Relaxed structures from a DFT study of these cases, among others:
- a parallel bilayer of HfSe2 on GaSe in AbbA BcA stacking; sites lettered from the bottom, anions in capitals, strained to a common lattice
- a parallel bilayer of HfSe2 on GaSe in AbbA CaB stacking; sites lettered from the bottom, anions in capitals, strained to a common lattice
- a parallel bilayer of HfSe2 on GaSe midway between AbbA BcA and AbbA CaB stacking; sites lettered from the bottom, anions in capitals, strained to a common lattice
- a parallel bilayer of HfSe2 on GaSe in AbbA AbC stacking; sites lettered from the bottom, anions in capitals, strained to a common lattice
- a parallel bilayer of HfSe2 on GaSe sliding from AbbA BcA to AbbA CaB stacking; sites lettered from the bottom, anions in capitals, strained to a common lattice
- a parallel bilayer of HfSe2 on GaSe with its upper layer shifted 1/6 of the cell's long diagonal from AbbA AbC stacking; sites lettered from the bottom, anions in capitals, strained to a common lattice
- a parallel bilayer of HfSe2 on GaSe with its upper layer shifted 5/12 of the cell's long diagonal from AbbA AbC stacking; sites lettered from the bottom, anions in capitals, strained to a common lattice
- a parallel bilayer of HfSe2 on GaSe with its upper layer shifted 7/12 of the cell's long diagonal from AbbA AbC stacking; sites lettered from the bottom, anions in capitals, strained to a common lattice

They can include metastable forms, forms that only their symmetry keeps from distorting, and reference structures, such as a clean host or a free molecule. Many lattices were held, and may come from another functional.

A free-standing sheet (2 Ga, 1 Hf and 4 Se atoms), relaxed in r2SCAN+rVV10:
7
Lattice="3.2473 -1.8748 0 3.2473 1.8748 0 0 0 26" pbc="T T F"
Se 0 0 7.154
Ga 2.165 0 8.317
Ga 2.165 0 10.75
Se 0 0 11.914
Se 0 0 15.742
Hf 2.165 0 17.3
Se 4.33 0 18.858

A free-standing sheet (2 Ga, 1 Hf and 4 Se atoms), relaxed in r2SCAN+rVV10 with the layers' lateral shift held:
7
Lattice="3.2473 -1.8748 0 3.2473 1.8748 0 0 0 26" pbc="T T F"
Se 0.01 0 7.279
Ga 2.175 0 8.442
Ga 2.157 0 10.875
Se 6.482 0 12.039
Se 1.086 0 15.602
Hf 3.245 0 17.16
Se 5.411 0 18.718

A free-standing sheet (2 Ga, 1 Hf and 4 Se atoms), relaxed in r2SCAN+rVV10:
7
Lattice="3.2473 -1.8748 0 3.2473 1.8748 0 0 0 26" pbc="T T F"
Se 0 0 7.467
Ga 2.165 0 8.63
Ga 2.165 0 11.063
Se 0 0 12.226
Se 2.165 0 15.439
Hf 4.33 0 16.998
Se 0 0 18.556

A free-standing sheet (2 Ga, 1 Hf and 4 Se atoms), relaxed in r2SCAN+rVV10 with the layers' lateral shift held:
7
Lattice="3.2473 -1.8748 0 3.2473 1.8748 0 0 0 26" pbc="T T F"
Se 6.489 0 7.429
Ga 2.159 0 8.592
Ga 2.17 0 11.024
Se 0.006 0 12.188
Se 2.704 0 15.467
Hf 4.872 0 17.025
Se 0.542 0 18.584

A free-standing sheet (2 Ga, 1 Hf and 4 Se atoms), relaxed in r2SCAN+rVV10 with the layers' lateral shift held:
7
Lattice="3.2473 -1.8748 0 3.2473 1.8748 0 0 0 26" pbc="T T F"
Se 6.493 0 7.397
Ga 2.163 0 8.561
Ga 2.167 0 10.993
Se 0.002 0 12.157
Se 3.247 0 15.501
Hf 5.413 0 17.06
Se 1.083 0 18.618

A free-standing sheet (2 Ga, 1 Hf and 4 Se atoms), relaxed in r2SCAN+rVV10 with the layers' lateral shift held:
7
Lattice="3.2473 -1.8748 0 3.2473 1.8748 0 0 0 26" pbc="T T F"
Se 0.002 0 7.409
Ga 2.166 0 8.573
Ga 2.165 0 11.005
Se 6.492 0 12.169
Se 3.789 0 15.492
Hf 5.953 0 17.051
Se 1.623 0 18.609

A free-standing sheet (2 Ga, 1 Hf and 4 Se atoms), relaxed in r2SCAN+rVV10:
7
Lattice="3.2473 -1.8748 0 3.2473 1.8748 0 0 0 26" pbc="T T F"
Se 0 0 7.438
Ga 2.165 0 8.601
Ga 2.165 0 11.033
Se 0 0 12.197
Se 4.33 0 15.478
Hf 0 0 17.038
Se 2.165 0 18.595

A free-standing sheet (2 Ga, 1 Hf and 4 Se atoms), relaxed in r2SCAN+rVV10 with the layers' lateral shift held:
7
Lattice="3.2473 -1.8748 0 3.2473 1.8748 0 0 0 26" pbc="T T F"
Se 6.487 0 7.271
Ga 2.158 0 8.434
Ga 2.17 0 10.867
Se 0.01 0 12.031
Se 5.409 0 15.613
Hf 1.084 0 17.171
Se 3.249 0 18.729

A free-standing sheet (2 Ga, 1 Hf and 4 Se atoms), relaxed in rev-vdW-DF2:
7
Lattice="3.2552 -1.8794 0 3.2552 1.8794 0 0 0 26" pbc="T T F"
Se 0 0 7.141
Ga 2.17 0 8.334
Ga 2.17 0 10.784
Se 0 0 11.98
Se 0 0 15.717
Hf 2.17 0 17.288
Se 4.34 0 18.859

A free-standing sheet (2 Ga, 1 Hf and 4 Se atoms), relaxed in rev-vdW-DF2 with the layers' lateral shift held:
7
Lattice="3.2552 -1.8794 0 3.2552 1.8794 0 0 0 26" pbc="T T F"
Se 0.013 0 7.264
Ga 2.183 0 8.457
Ga 2.16 0 10.907
Se 6.496 0 12.103
Se 1.089 0 15.579
Hf 3.253 0 17.15
Se 5.425 0 18.722

A free-standing sheet (2 Ga, 1 Hf and 4 Se atoms), relaxed in rev-vdW-DF2:
7
Lattice="3.2552 -1.8794 0 3.2552 1.8794 0 0 0 26" pbc="T T F"
Se 0 0 7.452
Ga 2.17 0 8.645
Ga 2.17 0 11.095
Se 0 0 12.291
Se 2.17 0 15.416
Hf 4.34 0 16.989
Se 0 0 18.56

A free-standing sheet (2 Ga, 1 Hf and 4 Se atoms), relaxed in rev-vdW-DF2 with the layers' lateral shift held:
7
Lattice="3.2552 -1.8794 0 3.2552 1.8794 0 0 0 26" pbc="T T F"
Se 6.502 0 7.411
Ga 2.163 0 8.605
Ga 2.177 0 11.055
Se 0.008 0 12.251
Se 2.711 0 15.446
Hf 4.883 0 17.019
Se 0.543 0 18.591

A free-standing sheet (2 Ga, 1 Hf and 4 Se atoms), relaxed in rev-vdW-DF2 with the layers' lateral shift held:
7
Lattice="3.2552 -1.8794 0 3.2552 1.8794 0 0 0 26" pbc="T T F"
Se 6.506 0 7.384
Ga 2.166 0 8.577
Ga 2.175 0 11.027
Se 0.004 0 12.223
Se 3.255 0 15.475
Hf 5.425 0 17.048
Se 1.086 0 18.619

A free-standing sheet (2 Ga, 1 Hf and 4 Se atoms), relaxed in rev-vdW-DF2 with the layers' lateral shift held:
7
Lattice="3.2552 -1.8794 0 3.2552 1.8794 0 0 0 26" pbc="T T F"
Se 0.002 0 7.393
Ga 2.172 0 8.587
Ga 2.17 0 11.037
Se 6.507 0 12.232
Se 3.799 0 15.47
Hf 5.967 0 17.043
Se 1.627 0 18.614

A free-standing sheet (2 Ga, 1 Hf and 4 Se atoms), relaxed in rev-vdW-DF2:
7
Lattice="3.2552 -1.8794 0 3.2552 1.8794 0 0 0 26" pbc="T T F"
Se 0 0 7.416
Ga 2.17 0 8.61
Ga 2.17 0 11.06
Se 0 0 12.255
Se 4.34 0 15.463
Hf 0 0 17.037
Se 2.17 0 18.607

A free-standing sheet (2 Ga, 1 Hf and 4 Se atoms), relaxed in rev-vdW-DF2 with the layers' lateral shift held:
7
Lattice="3.2552 -1.8794 0 3.2552 1.8794 0 0 0 26" pbc="T T F"
Se 6.501 0 7.258
Ga 2.161 0 8.451
Ga 2.177 0 10.901
Se 0.012 0 12.097
Se 5.422 0 15.587
Hf 1.087 0 17.158
Se 3.256 0 18.73

A free-standing sheet (2 Ga, 1 Hf and 4 Se atoms), relaxed in optB86b-vdW:
7
Lattice="3.2487 -1.8757 0 3.2487 1.8757 0 0 0 26" pbc="T T F"
Se 0 0 7.14
Ga 2.166 0 8.336
Ga 2.166 0 10.781
Se 0 0 11.979
Se 0 0 15.709
Hf 2.166 0 17.283
Se 4.332 0 18.858

A free-standing sheet (2 Ga, 1 Hf and 4 Se atoms), relaxed in optB86b-vdW with the layers' lateral shift held:
7
Lattice="3.2487 -1.8757 0 3.2487 1.8757 0 0 0 26" pbc="T T F"
Se 0.013 0 7.262
Ga 2.179 0 8.457
Ga 2.155 0 10.903
Se 6.482 0 12.1
Se 1.086 0 15.574
Hf 3.246 0 17.148
Se 5.414 0 18.723

A free-standing sheet (2 Ga, 1 Hf and 4 Se atoms), relaxed in optB86b-vdW:
7
Lattice="3.2487 -1.8757 0 3.2487 1.8757 0 0 0 26" pbc="T T F"
Se 0 0 7.449
Ga 2.166 0 8.644
Ga 2.166 0 11.089
Se 0 0 12.287
Se 2.166 0 15.413
Hf 4.332 0 16.988
Se 0 0 18.563

A free-standing sheet (2 Ga, 1 Hf and 4 Se atoms), relaxed in optB86b-vdW with the layers' lateral shift held:
7
Lattice="3.2487 -1.8757 0 3.2487 1.8757 0 0 0 26" pbc="T T F"
Se 6.49 0 7.408
Ga 2.158 0 8.603
Ga 2.173 0 11.049
Se 0.008 0 12.247
Se 2.706 0 15.443
Hf 4.873 0 17.019
Se 0.542 0 18.593

A free-standing sheet (2 Ga, 1 Hf and 4 Se atoms), relaxed in optB86b-vdW with the layers' lateral shift held:
7
Lattice="3.2487 -1.8757 0 3.2487 1.8757 0 0 0 26" pbc="T T F"
Se 6.494 0 7.381
Ga 2.162 0 8.576
Ga 2.17 0 11.022
Se 0.004 0 12.219
Se 3.248 0 15.472
Hf 5.415 0 17.048
Se 1.083 0 18.622

A free-standing sheet (2 Ga, 1 Hf and 4 Se atoms), relaxed in optB86b-vdW with the layers' lateral shift held:
7
Lattice="3.2487 -1.8757 0 3.2487 1.8757 0 0 0 26" pbc="T T F"
Se 0.002 0 7.39
Ga 2.168 0 8.586
Ga 2.165 0 11.031
Se 6.494 0 12.228
Se 3.791 0 15.467
Hf 5.955 0 17.043
Se 1.624 0 18.617

A free-standing sheet (2 Ga, 1 Hf and 4 Se atoms), relaxed in optB86b-vdW:
7
Lattice="3.2487 -1.8757 0 3.2487 1.8757 0 0 0 26" pbc="T T F"
Se 0 0 7.414
Ga 2.166 0 8.609
Ga 2.166 0 11.055
Se 0 0 12.251
Se 4.332 0 15.459
Hf 0 0 17.036
Se 2.166 0 18.609

A free-standing sheet (2 Ga, 1 Hf and 4 Se atoms), relaxed in optB86b-vdW with the layers' lateral shift held:
7
Lattice="3.2487 -1.8757 0 3.2487 1.8757 0 0 0 26" pbc="T T F"
Se 6.487 0 7.256
Ga 2.156 0 8.451
Ga 2.174 0 10.897
Se 0.013 0 12.094
Se 5.411 0 15.582
Hf 1.085 0 17.157
Se 3.249 0 18.731

A free-standing sheet (2 Ga, 1 Hf and 4 Se atoms), relaxed in LDA:
7
Lattice="3.1967 -1.8456 0 3.1967 1.8456 0 0 0 26" pbc="T T F"
Se 0 0 7.236
Ga 2.131 0 8.41
Ga 2.131 0 10.814
Se 0 0 11.991
Se 0 0 15.633
Hf 2.131 0 17.191
Se 4.262 0 18.75

A free-standing sheet (2 Ga, 1 Hf and 4 Se atoms), relaxed in LDA with the layers' lateral shift held:
7
Lattice="3.1967 -1.8456 0 3.1967 1.8456 0 0 0 26" pbc="T T F"
Se 0.01 0 7.361
Ga 2.141 0 8.535
Ga 2.123 0 10.939
Se 6.382 0 12.116
Se 1.068 0 15.491
Hf 3.195 0 17.05
Se 5.328 0 18.609

A free-standing sheet (2 Ga, 1 Hf and 4 Se atoms), relaxed in LDA:
7
Lattice="3.1967 -1.8456 0 3.1967 1.8456 0 0 0 26" pbc="T T F"
Se 0 0 7.562
Ga 2.131 0 8.736
Ga 2.131 0 11.14
Se 0 0 12.318
Se 2.131 0 15.306
Hf 4.262 0 16.868
Se 0 0 18.427

A free-standing sheet (2 Ga, 1 Hf and 4 Se atoms), relaxed in LDA with the layers' lateral shift held:
7
Lattice="3.1967 -1.8456 0 3.1967 1.8456 0 0 0 26" pbc="T T F"
Se 6.385 0 7.522
Ga 2.123 0 8.697
Ga 2.139 0 11.1
Se 0.009 0 12.278
Se 2.662 0 15.336
Hf 4.796 0 16.898
Se 0.534 0 18.457

A free-standing sheet (2 Ga, 1 Hf and 4 Se atoms), relaxed in LDA with the layers' lateral shift held:
7
Lattice="3.1967 -1.8456 0 3.1967 1.8456 0 0 0 26" pbc="T T F"
Se 6.388 0 7.484
Ga 2.126 0 8.658
Ga 2.136 0 11.062
Se 0.005 0 12.24
Se 3.196 0 15.38
Hf 5.328 0 16.942
Se 1.066 0 18.501

A free-standing sheet (2 Ga, 1 Hf and 4 Se atoms), relaxed in LDA with the layers' lateral shift held:
7
Lattice="3.1967 -1.8456 0 3.1967 1.8456 0 0 0 26" pbc="T T F"
Se 0 0 7.493
Ga 2.131 0 8.667
Ga 2.132 0 11.071
Se 6.392 0 12.248
Se 3.73 0 15.376
Hf 5.86 0 16.938
Se 1.598 0 18.496

A free-standing sheet (2 Ga, 1 Hf and 4 Se atoms), relaxed in LDA:
7
Lattice="3.1967 -1.8456 0 3.1967 1.8456 0 0 0 26" pbc="T T F"
Se 0 0 7.524
Ga 2.131 0 8.698
Ga 2.131 0 11.101
Se 0 0 12.279
Se 4.262 0 15.357
Hf 0 0 16.921
Se 2.131 0 18.478

A free-standing sheet (2 Ga, 1 Hf and 4 Se atoms), relaxed in LDA with the layers' lateral shift held:
7
Lattice="3.1967 -1.8456 0 3.1967 1.8456 0 0 0 26" pbc="T T F"
Se 6.387 0 7.349
Ga 2.125 0 8.524
Ga 2.136 0 10.927
Se 0.008 0 12.104
Se 5.327 0 15.506
Hf 1.066 0 17.066
Se 3.197 0 18.625

A free-standing sheet (2 Ga, 1 Hf and 4 Se atoms), relaxed in r2SCAN+rVV10 with the layers' lateral shift held:
7
Lattice="3.2473 -1.8748 0 3.2473 1.8748 0 0 0 26" pbc="T T F"
Se 3.245 1.865 7.348
Ga 2.163 -0.01 8.511
Ga 2.167 0.007 10.944
Se 3.249 -1.863 12.108
Se 3.247 0.465 15.549
Hf 5.413 0.47 17.107
Se 1.083 0.47 18.666
